Relaxed structures: amorphous As50Ge16Se34

A learned potential made each cell by melting and quenching, and DFT then relaxed it at 0 K.

A cell of the glass, with its volume free (As50Ge16Se34), relaxed in r2SCAN+rVV10:
100
Lattice="13.9498 0 0 0 13.9498 0 0 0 13.9498" pbc="T T T"
As 5.931 1.278 0.202
As 0.597 10.702 0.317
As 2.199 8.788 0.366
Se 8.674 9.919 0.647
As 2.541 0.698 0.902
As 9.452 13.523 1.012
Se 5.912 7.139 1.226
Ge 2.413 3.151 1.342
As 5.987 3.481 1.334
As 11.84 6.163 1.258
As 9.344 6.33 1.536
Se 5.301 11.547 1.603
As 13.874 3.025 1.716
As 12.259 8.585 1.685
As 0.201 0.532 1.763
Ge 3.831 5.98 1.759
As 10.034 3.085 2.158
Ge 5.622 13.846 2.214
Ge 9.894 8.629 2.261
Ge 7.287 10.587 2.452
Se 10.839 0.863 2.554
As 1.946 7.596 2.568
As 7.611 2.734 3.029
As 4.149 3.787 3.008
Se 3.507 0.525 3.128
As 12.703 5.201 3.455
As 3.477 9.281 3.577
As 7.564 0.316 3.672
Ge 13.631 8.401 3.765
Se 2.029 11.154 3.81
Se 6.868 8.736 3.97
As 8.836 11.644 4.059
As 10.949 3.708 4.385
Se 0.65 2.211 4.588
As 9.272 5.531 4.568
As 9.16 9.197 4.583
Se 12.951 12.569 4.579
Se 7.339 4.072 4.938
Se 12.38 6.913 5.145
As 0.262 10.364 5.223
As 6.842 11.717 5.624
Se 3.874 6.506 5.68
Ge 13.713 0.495 5.831
Se 6.749 0.217 5.895
As 3.87 8.876 5.987
Se 3.751 2.703 6.532
As 10.541 13.008 6.561
Se 9.454 5.797 6.939
Se 11.73 1.084 7.129
As 7.656 7.395 7.085
As 1.793 9.578 7.21
Ge 5.489 6.161 7.426
Se 11.222 9.45 7.428
Se 1.404 13.688 7.425
Se 0.801 7.477 7.67
As 8.032 10.96 7.67
Se 0.204 3.475 7.842
Ge 2.05 1.948 8.043
As 12.084 11.638 7.985
Ge 5.155 3.804 8.095
Se 7.257 2.689 8.331
As 8.857 13.153 8.441
Se 5.936 10.857 8.844
As 11.713 5.261 9.162
Se 4.475 7.378 9.236
As 8.179 7.314 9.467
Ge 10.305 8.651 9.486
As 4.632 0.263 9.743
Ge 0.078 8.083 9.871
Ge 6.29 8.775 9.943
As 10.707 12.395 9.924
As 13.444 3.783 10.126
As 3.962 4.072 10.258
Ge 6.528 1.687 10.364
As 2.854 1.871 10.361
As 9.847 4.046 10.359
As 11.565 2.153 10.545
As 13.605 10.373 10.564
As 11.881 7.15 10.692
Se 9.788 10.44 10.952
Se 3.487 11.143 11.081
Se 1.663 6.999 11.255
As 8.257 0.294 11.51
Se 5.833 3.581 11.632
Se 0.476 13.637 11.659
Ge 1.318 11.408 11.996
As 4.478 13.176 11.982
Se 6.804 12.441 12.176
Se 6.118 9.036 12.282
Se 9.817 4.676 12.694
As 12.869 9.447 12.807
As 6.422 6.709 12.877
As 11.859 2.276 13.009
As 8.961 6.923 13.063
Se 13.888 3.515 13.262
As 0.42 7.399 13.258
Ge 12.996 0.171 13.516
Se 11.181 12.501 13.645
As 8.394 1.532 13.678
Se 2.909 4.946 13.743

A cell of the glass, with its volume free (As50Ge16Se34), relaxed in r2SCAN+rVV10:
100
Lattice="14.1151 0 0 0 14.1151 0 0 0 14.1151" pbc="T T T"
As 0.401 3.771 0.09
Se 10.567 0.058 0.448
Se 5.653 2.106 0.578
Ge 10.508 3.622 0.805
As 12.47 11.131 0.811
Se 3.259 11.949 0.796
Se 9.485 5.768 1.214
As 11.295 9.022 1.278
As 4.01 8.569 1.513
As 5.222 10.697 1.451
As 4.909 5.277 1.799
As 7.585 1.601 1.957
As 8.204 10.817 2.003
As 3.817 2.119 2.118
Se 2.596 5.618 2.243
Se 12.629 7.331 2.234
Se 0.667 13.669 2.385
As 5.88 7.348 2.683
As 11.188 2.607 2.918
Ge 13.293 11.865 3.04
As 2.669 12.464 3.05
Ge 7.003 13.419 2.951
As 10.374 6.557 3.324
As 4.458 0.146 3.421
As 0.99 8.535 3.377
As 5.344 3.554 3.567
Ge 8.86 2.987 3.695
As 3.332 9.402 3.753
Se 14.077 4.883 3.924
As 7.977 5.221 3.999
Se 9.429 10.109 3.974
Ge 11.702 4.662 4.133
Se 11.511 12.93 4.197
Ge 2.98 6.077 4.559
Se 14.061 10.296 4.66
As 4.752 7.71 4.881
As 1.709 1.607 5.085
Se 8.044 13.702 5.104
As 0.697 6.805 5.216
Se 4.004 4.118 5.474
As 7.979 8.743 5.468
As 12.534 0.517 5.66
As 4.044 0.834 5.768
As 8.966 1.704 5.76
As 0.665 13.611 5.883
As 7.277 5.152 6.34
Se 11.316 4.226 6.436
Se 3.725 12.626 6.361
As 10.104 8.077 6.596
As 7.023 10.669 6.817
Se 7.205 2.846 6.967
Se 0.913 2.761 7.072
Ge 9.533 5.678 7.104
Se 3.343 9.323 7.417
As 11.66 13.55 7.728
As 1.265 0.54 8.029
Se 6.65 13.969 8.271
As 8.905 11.014 8.411
Ge 4.787 12.481 8.52
As 10.52 1.477 8.619
As 5.314 10.033 8.621
Se 0.434 11.691 8.846
As 9.594 8.677 8.937
Ge 1.669 8.654 9.144
Se 7.378 7.779 9.249
Se 9.909 5.003 9.381
Se 2.576 6.129 9.427
As 13.473 13.86 9.368
Se 12.495 2.676 9.597
Se 5.947 4.323 9.619
Ge 7.833 5.665 10.224
Se 3.703 13.306 10.511
As 0.748 5.011 10.599
As 7.738 11.408 10.608
As 7.42 13.888 10.576
Se 9.79 0.453 10.674
Ge 1.883 11.758 10.738
As 2.035 2.889 10.81
Ge 4.397 5.514 10.975
Se 2.73 9.616 11.175
Se 12.944 9.599 11.782
As 9.944 11.219 11.77
As 12.379 2.011 11.871
Se 5.089 7.53 11.936
Se 12.107 6.152 12.091
As 9.26 8.896 12.09
Se 8.156 5.33 12.539
As 0.677 1.85 12.577
As 3.374 4.007 12.59
Se 0.685 12.544 12.66
As 1.455 5.587 12.939
Ge 11.439 8.249 13.071
As 6.101 10.645 13.246
Ge 12.262 4.084 13.26
As 0.306 10.309 13.547
Se 7.055 12.883 13.651
Ge 6.521 6.693 13.763
As 8.972 1.785 14.016
As 7.83 9.079 14.105
Ge 9.334 12.131 14.104

A cell of the glass, with its volume free (As50Ge16Se34), relaxed in r2SCAN+rVV10:
100
Lattice="14.0125 0 0 0 14.0125 0 0 0 14.0125" pbc="T T T"
Se 8.79 0.062 0.189
Se 0.77 11.017 0.217
Ge 4.045 0.625 0.262
Se 5.272 12.566 0.309
As 0.484 3.651 0.519
As 13.069 6.98 0.456
Ge 3.513 6.218 0.604
As 10.87 10.831 0.631
Se 10.675 3.763 0.912
Se 5.785 5.578 0.905
Ge 12.862 12.223 0.889
Se 3.008 8.444 1.214
As 8.904 12.1 1.54
Ge 12.644 4.873 1.651
Se 2 4.919 1.927
Se 2.951 1.043 2.349
As 5.978 9.253 2.317
Se 6.789 1.312 2.586
Se 10.277 7.745 2.954
Se 13.721 8.914 3.142
As 4.531 11.152 3.057
Se 13.178 12.335 3.235
Se 10.613 1.092 3.341
Ge 5.972 5.633 3.261
As 13.002 0.687 3.53
Ge 1.93 7.853 3.474
Ge 4.766 1.695 3.784
As 8.113 4.625 3.754
As 7.839 10.131 3.809
As 9.805 12.908 3.777
Se 12.839 5.012 4.037
Ge 12.276 7.362 4.186
As 5.305 7.8 4.21
Se 4.308 4.194 4.271
Ge 7.514 13.703 4.254
As 2.855 10.147 4.591
Ge 8.911 6.747 4.65
As 6.209 11.712 4.84
As 2.186 12.516 5.076
As 7.324 8.423 5.499
As 13.162 0.343 5.999
As 7.268 1.436 5.995
Se 10.716 9.965 6.023
As 4.871 1.008 6.094
Se 1.246 1.522 6.067
As 7.632 4.096 6.108
As 0.821 6.946 6.311
As 0.067 12.016 6.278
As 5.296 4.199 6.52
As 11.76 7.885 6.557
Se 10.089 6.156 6.664
As 4.139 9.98 6.726
As 3.495 12.358 7.222
As 3.057 6.533 7.362
Se 10.191 1.576 7.539
Se 0.126 4.941 7.501
Se 8.334 12.138 7.562
As 0.49 8.841 7.958
Ge 1.311 0.789 8.341
As 7.995 1.02 8.362
Se 6.091 7.289 8.409
Ge 10.14 10.617 8.351
As 1.286 12.332 8.426
As 2.968 8.727 8.495
As 7.95 8.868 8.641
As 6.64 10.957 8.862
Se 6.943 3.269 9.096
Se 12.01 12.209 9.068
Ge 11.502 0.474 9.221
Se 3.201 1.939 9.227
As 1.806 5.34 9.166
Se 13.511 1.735 9.581
As 0.351 7.312 9.846
As 8.588 4.788 9.9
As 12.054 6.394 9.947
As 6.753 6.34 10.538
As 3.472 12.927 10.869
Se 10.132 1.169 11.047
As 8.396 8.171 10.996
As 7.548 11.582 11.106
As 2.273 2.431 11.442
As 12.367 4.421 11.406
As 11.828 8.397 11.485
Se 2.961 10.664 11.573
Se 6.374 1.166 11.663
As 4.432 3.663 11.797
As 0.598 10.973 11.804
As 0.291 8.482 12.048
Ge 5.647 12.913 12.013
Se 6.848 9.578 12.222
Se 8.389 4.318 12.281
Se 3.481 5.897 12.278
Se 10.813 11.428 12.336
As 2.262 0.235 12.596
As 0.108 5.401 12.785
Ge 10.692 13.768 12.846
Ge 10.552 5.07 12.937
As 5.641 2.426 13.596
As 10.865 7.442 13.557
Se 12.76 0.344 13.869

A cell of the glass, with its volume free (As50Ge16Se34), relaxed in r2SCAN+rVV10:
100
Lattice="14.1848 0 0 0 14.1848 0 0 0 14.1848" pbc="T T T"
Se 5.953 10.152 0.273
As 0.392 0.612 0.471
Se 12.189 0.957 0.789
As 3.151 3.057 0.752
Se 11.96 9.246 0.802
Se 8.082 5.891 0.96
Ge 1.646 7.065 1.084
Se 3.538 13.335 1.24
Se 0.883 10.629 1.492
As 0.849 2.749 1.594
Ge 8.925 12.586 1.825
Se 6.952 13.805 1.759
Se 4.557 6.686 1.859
As 12.827 11.339 1.912
Ge 5.417 11.874 2.04
As 2.83 5.047 2.163
Ge 6.535 5.806 2.797
Se 8.809 10.37 2.783
Ge 2.135 12.239 2.765
Se 0.303 7.547 3.103
As 12.793 5.907 3.382
Se 10.332 13.576 3.508
Se 6.578 3.586 3.687
Ge 1.208 1.681 3.827
As 9.48 5.848 3.906
Se 0.455 13.556 3.858
As 3.575 10.737 4.111
Se 12.625 10.564 4.194
Ge 10.398 11.356 4.329
Se 7.561 7.235 4.368
As 11.223 7.405 4.536
As 3.564 1.616 4.553
As 4.997 12.637 4.876
Se 13.614 2.361 5.29
Ge 13.778 4.756 5.341
Se 1.858 5.478 5.433
Se 1.775 10.276 5.71
As 9.523 4.42 5.894
As 7.015 4.182 5.993
As 3.431 13.989 6.201
As 4.118 3.249 6.354
As 6.086 11.022 6.397
As 7.158 1.723 6.465
Se 9.759 10.92 6.566
As 8.013 12.606 6.599
Se 4.669 7.436 6.745
As 11.444 7.215 7.059
Ge 3.179 9.243 7.326
As 2.166 4.248 7.479
Se 12.882 5.354 7.486
Se 9.319 6.218 7.47
As 4.951 1.283 7.644
As 0.357 13.3 7.645
Se 12.172 13.544 7.952
As 4.481 11.164 8.267
Ge 3.33 6.28 8.377
Ge 8.473 1.543 8.533
Se 10.49 2.804 8.49
Se 1.689 7.986 8.727
As 1.503 0.895 8.945
As 8.637 13.276 8.931
Se 13.104 10.071 9.009
As 0.942 11.308 9.075
Se 13.975 2.501 9.277
Ge 11.979 1.211 9.412
As 5.816 9.566 9.567
As 5.208 3.015 9.966
Se 6.554 6.053 10.043
As 6.442 13.216 10.078
As 11.593 11.375 10.393
As 7.412 2.309 10.641
As 4.235 5.709 10.639
As 7.019 11.09 11.145
As 10.182 5.225 11.246
As 3.911 9.583 11.165
As 1.928 0.033 11.267
Se 10.312 9.447 11.321
Se 11.082 0.238 11.389
As 1.127 11.814 11.494
Ge 3.987 1.856 11.642
As 12.192 7.915 11.586
As 12.208 3.939 11.912
As 7.377 0.29 12.035
As 6.75 7.204 12.2
Ge 8.397 3.932 12.341
As 0.477 1.68 12.427
As 4.285 7.531 12.411
As 13.042 11.701 12.399
As 2.293 3.395 12.572
As 5.039 11.314 12.616
Ge 11.279 1.977 13.024
As 13.544 9.326 13.118
As 10.707 6.732 13.182
Se 5.442 0.937 13.274
As 6.538 5.118 13.492
Se 0.247 6.072 13.451
Se 9.839 12.302 13.844
Se 9.185 2.455 14.034
Ge 9.551 9.851 13.98
As 12.376 5.073 14.115

A cell of the glass, with its volume free (As50Ge16Se34), relaxed in r2SCAN+rVV10:
100
Lattice="14.0528 0 0 0 14.0528 0 0 0 14.0528" pbc="T T T"
As 13.749 0.391 0.136
Ge 9.156 7.22 0.12
As 11.832 1.995 0.271
Se 1.153 4.064 0.263
As 11.133 10.321 0.339
Se 4.441 6.32 0.536
Se 4.262 13.804 0.474
Se 8.904 4.95 0.824
As 13.147 8.938 0.794
As 4.531 10.022 0.951
Se 7.579 1.691 1.17
As 3.025 8.117 1.218
Ge 6.545 13.57 1.156
Ge 1.058 1.993 1.426
Ge 7.18 9.858 1.47
Ge 2.955 4.847 1.64
Se 4.619 3.218 2.041
Ge 3.322 1.25 2.065
As 12.065 7.073 2.063
As 13.783 12.981 2.117
As 10.706 1.427 2.343
Se 9.84 7.978 2.277
As 2.888 11.393 2.269
As 11.754 11.612 2.383
As 9.829 13.16 2.433
Se 6.432 7.952 3.189
Ge 12.78 0.734 3.446
Se 6.582 12.731 3.444
Se 1.869 5.868 3.49
Se 0.223 2.543 3.614
As 1.551 9.723 3.586
As 3.27 7.88 3.668
Se 10.837 4.434 3.941
Ge 4.271 12.429 4.061
Se 12.776 7.839 4.213
Se 3.15 0.46 4.31
As 8.618 1.811 4.735
As 9.872 13.642 4.918
Se 8.85 9.591 5.069
As 6.45 9.248 5.193
As 5.841 3.799 5.339
As 7.613 5.47 5.399
Ge 11.93 5.95 5.413
Se 12.138 13.983 5.598
Se 1.654 10.722 5.754
As 10.397 3.09 5.926
As 6.677 1.509 6.223
As 3.988 11.246 6.304
Se 13.782 4.839 6.404
Ge 6.461 7.232 6.72
As 10.249 6.739 6.997
Ge 9.132 12.41 6.982
As 6.785 12.836 7
As 9.789 10.071 7.231
As 8.982 4.617 7.27
Se 4.242 6.622 7.331
Ge 4.858 4.32 7.481
Se 2.765 3.208 7.717
Se 3.21 13.065 7.796
As 7.679 1.963 8.459
As 7.621 9.998 8.511
Se 10.351 13.643 8.625
As 13.073 4.748 8.693
Se 13.266 11.725 8.682
As 11.736 6.811 8.92
Se 7.497 7.617 8.873
Se 0.708 1.061 9.2
As 6.654 13.759 9.232
Se 6.35 3.803 9.299
As 2.611 9.415 9.285
As 0.091 9.592 9.315
Se 0.794 6.074 9.632
Ge 2.197 4.162 9.833
Ge 3.01 11.793 9.807
As 8.78 13.153 10.382
As 13.424 13.446 10.395
As 10.022 5.977 10.512
As 10.615 9.757 10.732
Se 10.898 2.191 10.783
As 8.334 10.697 10.794
Se 4.44 1.354 10.885
As 0.789 2.593 11.075
Se 3.876 5.128 11.143
Se 4.88 11.819 11.323
Se 3.143 8.411 11.419
As 1.551 12.961 11.439
As 13.814 9.762 11.768
As 10.927 4.225 12.078
Ge 10.687 7.696 12.199
As 11.907 11.271 12.183
As 4.587 3.194 12.384
As 2.663 1.64 12.455
As 10.451 0.739 12.683
As 8.51 4.135 12.653
Ge 3.571 10.39 12.713
As 13.169 7.592 12.772
As 8.14 1.672 12.884
As 1.248 11.226 13.131
Se 7.175 8.308 13.522
Se 7.518 12.195 13.651

A cell of the glass, with its volume free (As50Ge16Se34), relaxed in r2SCAN+rVV10:
100
Lattice="14.0386 0 0 0 14.0386 0 0 0 14.0386" pbc="T T T"
As 13.425 0.003 0.078
As 9.843 2.198 0.376
As 2.634 5.522 0.384
As 6.023 7.634 0.388
Se 6.261 13.294 0.42
As 12.324 11.776 0.526
Ge 4.037 13.98 0.889
As 10.801 9.116 0.987
As 2.151 12.392 1.199
Se 6.413 3.073 1.359
Se 12.567 7.612 1.516
Ge 5.941 11.218 1.554
Se 11.837 2.567 1.707
As 4.387 6.424 1.804
As 8.67 3.778 1.913
Se 10.472 12.817 1.853
Se 1.031 5.511 2.229
Se 8.001 10.42 2.357
Ge 7.119 8.213 2.545
Se 1.22 0.163 2.641
As 3.356 8.466 2.689
As 4.162 1.075 3.106
As 9.004 6.743 3.207
As 3.331 3.401 3.309
Ge 13.494 8.637 3.437
Se 13.757 11.087 3.439
Se 4.504 11.592 3.383
As 6.5 1.845 3.481
As 10.517 2.206 3.702
Ge 11.668 12.263 3.837
As 1.535 7.223 3.881
Se 5.25 8.198 4.309
As 10.164 8.719 4.327
As 5.516 3.876 4.536
As 2.752 13.687 4.557
Se 11.341 4.238 4.719
Se 12.054 0.533 4.861
Se 1.555 3.146 4.879
Ge 5.898 10.567 5.225
As 7.794 6.204 5.327
Se 12.194 7.833 5.305
As 2.192 9.731 5.746
Se 10.636 11.349 5.733
As 8.373 8.491 6.062
As 2.301 1.31 6.298
Ge 9.585 4.795 6.304
Ge 10.102 13.688 6.38
As 8.898 2.374 6.519
As 2.891 7.45 6.618
As 0.409 13.645 6.562
As 4.853 3.186 6.813
As 4.027 10.738 7.029
Se 6.219 13.867 7.084
Se 0.301 10.444 7.181
As 6.809 2.041 7.842
Se 5.458 5.337 7.805
Se 10.817 6.059 7.955
Se 12.362 3.199 8.125
As 0.948 7.493 8.17
Ge 9.399 7.956 8.188
Ge 13.27 0.773 8.329
As 4.356 8.592 8.267
As 1.326 12.256 8.308
As 10.18 2.049 8.704
As 11.089 13.785 8.718
Se 10.541 9.813 9.135
Se 6.727 10.707 9.143
Ge 6.313 13.018 9.339
As 1.333 5.348 9.469
Se 7.598 7.333 9.639
As 2.324 8.948 9.693
Se 3.736 2.835 10.013
Se 0.813 1.161 10.073
Ge 5.383 4.534 10.074
As 8.2 0.246 10.293
As 11.893 4.06 10.372
As 13.273 6.094 10.53
Ge 8.643 10.426 10.597
Se 4.327 13.169 10.646
As 7.645 3.747 10.712
Ge 2.528 6.854 10.989
Ge 13.388 2.433 11.44
Ge 4.761 1.295 11.504
As 9.149 6.837 11.455
Se 4.785 6.269 11.595
Se 8.899 12.52 11.79
As 7.151 1.714 12.003
As 11.944 11.457 12.136
Se 11.939 0.8 12.372
Se 0.213 10.695 12.549
As 11.279 9.068 12.632
As 7.691 5.234 12.713
As 8.827 8.987 12.672
As 1.235 12.892 12.916
Se 0.745 3.554 12.974
As 13.557 5.667 12.951
As 1.42 7.268 13.18
Se 3.433 1.7 13.441
As 9.764 4.643 13.925
Se 5.091 9.783 13.866
